Relaxed structures from a DFT study of the Al adatom on Al/Sc-terminated L12 Al3Sc(111)

They can include metastable forms and reference structures, such as a clean host or a free molecule. Learned potentials proposed many of the starting structures, and made any amorphous part.

The clean face (15 Al and 5 Sc atoms), relaxed in r2SCAN with the first 8 atoms held:
20
Lattice="5.7794 0 0 2.8897 5.0051 0 0 0 24" pbc="T T F"
Sc 2.89 1.668 6.5
Al 5.779 1.668 6.5
Al 4.335 4.171 6.5
Al 7.224 4.171 6.5
Sc 0 0 8.859
Al 2.89 0 8.859
Al 1.445 2.502 8.859
Al 4.335 2.502 8.859
Al 1.441 0.832 11.233
Al 4.338 0.832 11.233
Al 2.89 3.341 11.233
Sc 5.779 3.337 11.246
Sc 2.89 1.668 13.576
Al 5.779 1.695 13.637
Al 4.357 4.158 13.637
Al 7.201 4.158 13.637
Sc 0 0 15.925
Al 4.36 2.517 16.082
Al 7.199 2.517 16.082
Al 5.779 4.976 16.082

A slab (45 Al and 15 Sc atoms), relaxed in r2SCAN with the first 24 atoms held:
60
Lattice="0 -10.0102 0 8.6691 5.0051 0 0 0 24" pbc="T T F"
Al 0 -8.342 6.5
Al 1.445 -5.839 6.5
Al 4.335 -5.839 6.5
Sc 0 -3.337 6.5
Al 2.89 -3.337 6.5
Sc 5.779 -3.337 6.5
Al 1.445 -0.834 6.5
Al 4.335 -0.834 6.5
Al 7.224 -0.834 6.5
Sc 2.89 1.668 6.5
Al 5.779 1.668 6.5
Al 7.224 4.171 6.5
Al 1.445 -7.508 8.859
Al 0 -5.005 8.859
Sc 2.89 -5.005 8.859
Al 5.779 -5.005 8.859
Al 1.445 -2.503 8.859
Al 4.335 -2.503 8.859
Al 7.224 -2.503 8.859
Sc 0 0 8.859
Al 2.89 0 8.859
Sc 5.779 0 8.859
Al 4.335 2.503 8.859
Al 7.224 2.502 8.859
Sc 0 -6.673 11.241
Al 2.89 -6.669 11.227
Al 1.448 -4.173 11.227
Al 4.331 -4.173 11.227
Al 7.228 -4.173 11.227
Al 0 -1.664 11.227
Sc 2.89 -1.668 11.241
Al 5.779 -1.664 11.227
Al 1.441 0.832 11.227
Al 4.338 0.832 11.227
Al 7.221 0.832 11.227
Sc 5.779 3.337 11.241
Al 0 -8.317 13.627
Al 1.423 -5.852 13.627
Al 4.356 -5.852 13.627
Sc 0 -3.337 13.566
Al 2.89 -3.312 13.627
Sc 5.779 -3.337 13.566
Al 1.467 -0.847 13.627
Al 4.313 -0.847 13.627
Al 7.246 -0.847 13.627
Sc 2.89 1.668 13.566
Al 5.779 1.694 13.627
Al 7.202 4.158 13.627
Sc 2.89 -5.005 15.919
Sc 0 0 15.919
Sc 5.779 0 15.919
Al 1.42 -7.493 16.067
Al 0 -5.034 16.067
Al 5.779 -5.034 16.067
Al 1.47 -2.488 16.067
Al 4.31 -2.488 16.067
Al 7.249 -2.488 16.067
Al 2.89 -0.028 16.067
Al 4.359 2.517 16.067
Al 7.2 2.517 16.067

A slab (46 Al and 15 Sc atoms), relaxed in r2SCAN with the first 24 atoms held:
61
Lattice="0 -10.0102 0 8.6691 5.0051 0 0 0 24" pbc="T T F"
Al 0 -8.342 6.5
Al 1.445 -5.839 6.5
Al 4.335 -5.839 6.5
Sc 0 -3.337 6.5
Al 2.89 -3.337 6.5
Sc 5.779 -3.337 6.5
Al 1.445 -0.834 6.5
Al 4.335 -0.834 6.5
Al 7.224 -0.834 6.5
Sc 2.89 1.668 6.5
Al 5.779 1.668 6.5
Al 7.224 4.171 6.5
Al 1.445 -7.508 8.859
Al 0 -5.005 8.859
Sc 2.89 -5.005 8.859
Al 5.779 -5.005 8.859
Al 1.445 -2.503 8.859
Al 4.335 -2.503 8.859
Al 7.224 -2.503 8.859
Sc 0 0 8.859
Al 2.89 0 8.859
Sc 5.779 0 8.859
Al 4.335 2.503 8.859
Al 7.224 2.502 8.859
Al 2.89 -6.684 11.243
Al 1.452 -4.178 11.219
Al 4.327 -4.178 11.219
Al 7.235 -4.174 11.219
Al 0.003 -1.658 11.219
Sc 2.89 -1.676 11.243
Al 5.777 -1.658 11.219
Sc 8.662 -1.664 11.243
Al 1.454 0.84 11.243
Al 4.325 0.84 11.243
Al 7.214 0.831 11.219
Sc 5.786 3.341 11.243
Sc 0 -3.337 13.517
Sc 5.779 -3.337 13.517
Al 1.425 -5.833 13.616
Al 4.353 -5.833 13.616
Al 8.654 -3.323 13.616
Al 1.449 -0.854 13.616
Al 4.33 -0.854 13.616
Al 5.794 1.682 13.616
Al 2.889 -3.331 13.65
Al 7.228 -0.836 13.65
Sc 2.889 1.669 13.688
Al 7.22 4.169 13.65
Al 1.168 -7.347 15.961
Sc 2.889 -5.088 15.982
Al 2.889 -0.32 15.961
Sc 0.072 0.042 15.982
Sc 5.707 0.042 15.982
Al 4.611 2.663 15.961
Al 5.84 -4.957 16.062
Al 1.433 -2.578 16.061
Al 4.346 -2.579 16.061
Al 7.152 -2.474 16.061
Al 8.608 0.048 16.061
Al 7.295 2.531 16.062
Al 2.889 1.669 17.573

A slab (46 Al and 15 Sc atoms), relaxed in r2SCAN with the first 24 atoms held:
61
Lattice="0 -10.0102 0 8.6691 5.0051 0 0 0 24" pbc="T T F"
Al 0 -8.342 6.5
Al 1.445 -5.839 6.5
Al 4.335 -5.839 6.5
Sc 0 -3.337 6.5
Al 2.89 -3.337 6.5
Sc 5.779 -3.337 6.5
Al 1.445 -0.834 6.5
Al 4.335 -0.834 6.5
Al 7.224 -0.834 6.5
Sc 2.89 1.668 6.5
Al 5.779 1.668 6.5
Al 7.224 4.171 6.5
Al 1.445 -7.508 8.859
Al 0 -5.005 8.859
Sc 2.89 -5.005 8.859
Al 5.779 -5.005 8.859
Al 1.445 -2.503 8.859
Al 4.335 -2.503 8.859
Al 7.224 -2.503 8.859
Sc 0 0 8.859
Al 2.89 0 8.859
Sc 5.779 0 8.859
Al 4.335 2.503 8.859
Al 7.224 2.502 8.859
Sc 0 -6.674 11.232
Al 2.889 -6.668 11.228
Al 1.45 -4.174 11.232
Al 4.33 -4.173 11.228
Al 7.23 -4.173 11.228
Al 0.001 -1.663 11.228
Sc 2.89 -1.669 11.232
Al 5.78 -1.664 11.232
Al 1.441 0.831 11.232
Al 4.339 0.83 11.228
Al 7.22 0.83 11.228
Sc 5.78 3.336 11.242
Al 0.002 -8.315 13.631
Al 1.421 -5.853 13.63
Al 4.331 -5.838 13.604
Sc 0.001 -3.337 13.567
Al 2.889 -3.31 13.63
Sc 5.78 -3.338 13.567
Al 1.47 -0.847 13.63
Al 4.312 -0.85 13.63
Al 7.248 -0.85 13.63
Sc 2.89 1.668 13.567
Al 5.78 1.663 13.605
Al 7.229 4.173 13.604
Sc 2.918 -5.022 15.96
Al 5.781 -4.942 15.989
Sc 5.781 0.03 15.96
Al 4.28 2.469 15.99
Al 7.281 2.47 15.99
Sc 8.643 4.988 15.96
Al 1.397 -7.505 16.055
Al 0.023 -5.05 16.055
Al 1.495 -2.501 16.055
Al 4.309 -2.462 16.055
Al 7.252 -2.462 16.055
Al 2.869 -0.045 16.055
Al 5.78 3.336 17.987
